Relaxed surfaces of AlGa2N3 (Cmc21)

Miller indices refer to the conventional cell with roughly a = 9.5 Å, b = 5.5 Å, c = 5.1 Å. A slab's termination, or an adsorbate's site, needn't be the most stable one. Unless it was free, the lattice is the bulk crystal's, which may come from another functional.

A (100) slab (6 Al, 12 Ga and 18 N atoms), relaxed in r2SCAN:
36
Lattice="5.1231 0 0 0 5.4643 0 0 0 26.5462" pbc="T T F"
N 3.208 1.798 6.999
N 0.647 3.667 6.999
Ga 5.023 1.984 7.171
Ga 2.462 3.48 7.171
N 0.687 0.865 8.527
Al 2.58 0.887 8.487
Al 0.018 4.577 8.487
N 3.249 4.599 8.527
Ga 0.006 1.82 10.12
N 3.171 1.788 10.073
Ga 2.568 3.644 10.12
N 0.609 3.676 10.073
N 0.613 0.933 11.734
Ga 2.57 0.917 11.7
Ga 0.008 4.547 11.7
N 3.175 4.531 11.734
Al 0.006 1.835 13.273
N 3.235 1.865 13.273
N 0.674 3.599 13.273
Al 2.567 3.629 13.273
N 0.613 0.933 14.812
Ga 2.57 0.917 14.846
Ga 0.008 4.547 14.846
N 3.175 4.531 14.812
Ga 0.006 1.82 16.427
Ga 2.568 3.644 16.427
N 3.171 1.788 16.473
N 0.609 3.676 16.473
N 0.687 0.865 18.019
N 3.249 4.599 18.019
Al 2.58 0.887 18.059
Al 0.018 4.577 18.059
Ga 5.023 1.984 19.376
Ga 2.462 3.48 19.376
N 3.208 1.798 19.547
N 0.647 3.667 19.547

A (310) slab (8 Al, 16 Ga and 24 N atoms), relaxed in r2SCAN:
48
Lattice="5.1231 0 0 0 9.4656 0 0 0 23.138" pbc="T T F"
N 0.625 8.677 6.997
N 0.627 2.404 7.073
N 0.698 5.482 7.085
Ga 2.422 2.385 7.289
Al 2.444 5.513 7.291
Ga 2.416 8.674 7.265
Ga 0.032 0.792 7.836
Al 0.036 3.959 7.838
Ga 0.04 7.081 7.816
N 3.263 3.98 7.886
N 3.211 7.069 7.884
N 3.206 0.79 7.96
N 0.61 3.945 9.704
N 0.682 0.75 9.773
Al 2.565 0.78 9.793
Ga 2.554 3.945 9.789
N 0.617 7.139 9.77
Ga 2.558 7.116 9.8
N 3.184 2.331 10.636
Ga 0.021 2.353 10.628
Ga 0.021 5.527 10.644
Al 0.021 8.689 10.629
N 3.247 8.718 10.636
N 3.183 5.525 10.701
N 0.621 8.679 12.437
N 0.622 2.407 12.502
Ga 2.583 2.385 12.51
N 0.685 5.486 12.502
Al 2.583 5.515 12.509
Ga 2.582 8.677 12.494
Ga 5.116 0.794 13.349
Al 0.003 3.958 13.345
Ga 5.12 7.088 13.338
N 3.171 0.793 13.434
N 3.244 3.988 13.365
N 3.179 7.065 13.368
N 0.644 3.948 15.178
N 0.702 0.758 15.252
Al 2.597 0.779 15.3
Ga 2.594 3.946 15.302
N 0.65 7.135 15.254
Ga 2.601 7.123 15.322
Ga 4.983 2.353 15.849
Al 5.005 8.691 15.847
Ga 4.978 5.53 15.873
N 3.189 2.334 16.065
N 3.186 5.527 16.141
N 3.259 8.722 16.053

A (110) slab (6 Al, 12 Ga and 18 N atoms), relaxed in r2SCAN with the first 12 atoms held:
36
Lattice="5.1231 0 0 0 5.4662 0 0 0 26.599" pbc="T T F"
N 0.607 3.169 11.703
Ga 2.562 3.187 11.73
Ga 0.001 5.018 11.751
N 3.168 5.036 11.778
Al 2.563 0.453 13.328
N 3.168 2.237 13.318
Ga 0.001 2.269 13.319
N 0.669 0.436 13.358
N 0.607 3.236 14.896
Ga 2.562 3.204 14.895
Al 0.001 5.02 14.886
N 3.23 5.038 14.856
N 0.632 0.416 6.966
N 3.195 2.294 7.048
Ga 2.442 0.612 7.195
Ga 5.008 2.095 7.212
Al 2.569 3.191 8.547
Ga 0.004 4.978 8.539
N 0.675 3.161 8.613
N 3.177 4.962 8.576
N 3.224 2.313 10.121
N 0.602 0.491 10.16
Ga 2.56 0.474 10.175
Al 5.121 2.279 10.166
N 0.603 0.428 16.439
Ga 2.56 0.461 16.45
N 3.162 2.316 16.513
Ga 5.12 2.28 16.469
N 0.677 3.169 18.103
Al 2.573 3.199 18.109
Ga 0.008 4.988 18.106
N 3.18 4.969 18.057
Ga 2.454 0.641 19.424
Al 5.024 2.107 19.41
N 0.641 0.486 19.634
N 3.261 2.295 19.569

A (010) slab (8 Al, 16 Ga and 24 N atoms), relaxed in r2SCAN:
48
Lattice="5.1231 0 0 0 9.4688 0 0 0 23.1388" pbc="T T F"
N 3.256 0 7.013
N 3.189 3.195 7.074
N 3.189 6.274 7.074
Al 4.999 0 7.271
Ga 4.983 3.162 7.291
Ga 4.983 6.307 7.291
Ga 2.6 1.567 7.815
Ga 2.6 7.902 7.815
N 0.649 1.544 7.885
Al 2.593 4.734 7.861
N 0.649 7.924 7.885
N 0.697 4.734 7.965
N 3.236 4.734 9.705
N 3.178 1.54 9.77
Ga 5.119 1.57 9.803
Al 0 4.734 9.782
N 3.178 7.929 9.77
Ga 5.119 7.899 9.803
Al 2.582 0 10.646
N 0.622 3.193 10.637
Ga 2.582 3.162 10.627
N 0.622 6.275 10.637
Ga 2.582 6.307 10.627
N 0.684 0 10.704
N 3.245 0 12.435
Al 0.021 0 12.492
Ga 0.021 3.162 12.512
N 3.184 3.193 12.502
Ga 0.021 6.307 12.512
N 3.184 6.275 12.502
Ga 2.558 1.57 13.336
Ga 2.558 7.899 13.336
N 0.617 1.54 13.369
N 0.675 4.734 13.433
Al 2.561 4.734 13.357
N 0.617 7.929 13.369
N 3.258 4.734 15.174
N 3.211 1.544 15.253
Ga 0.038 1.567 15.324
Al 0.031 4.734 15.278
Ga 0.038 7.902 15.324
N 3.211 7.924 15.253
Ga 2.422 3.162 15.848
Ga 2.422 6.307 15.848
Al 2.438 0 15.868
N 0.695 0 16.126
N 0.628 3.195 16.065
N 0.628 6.274 16.065
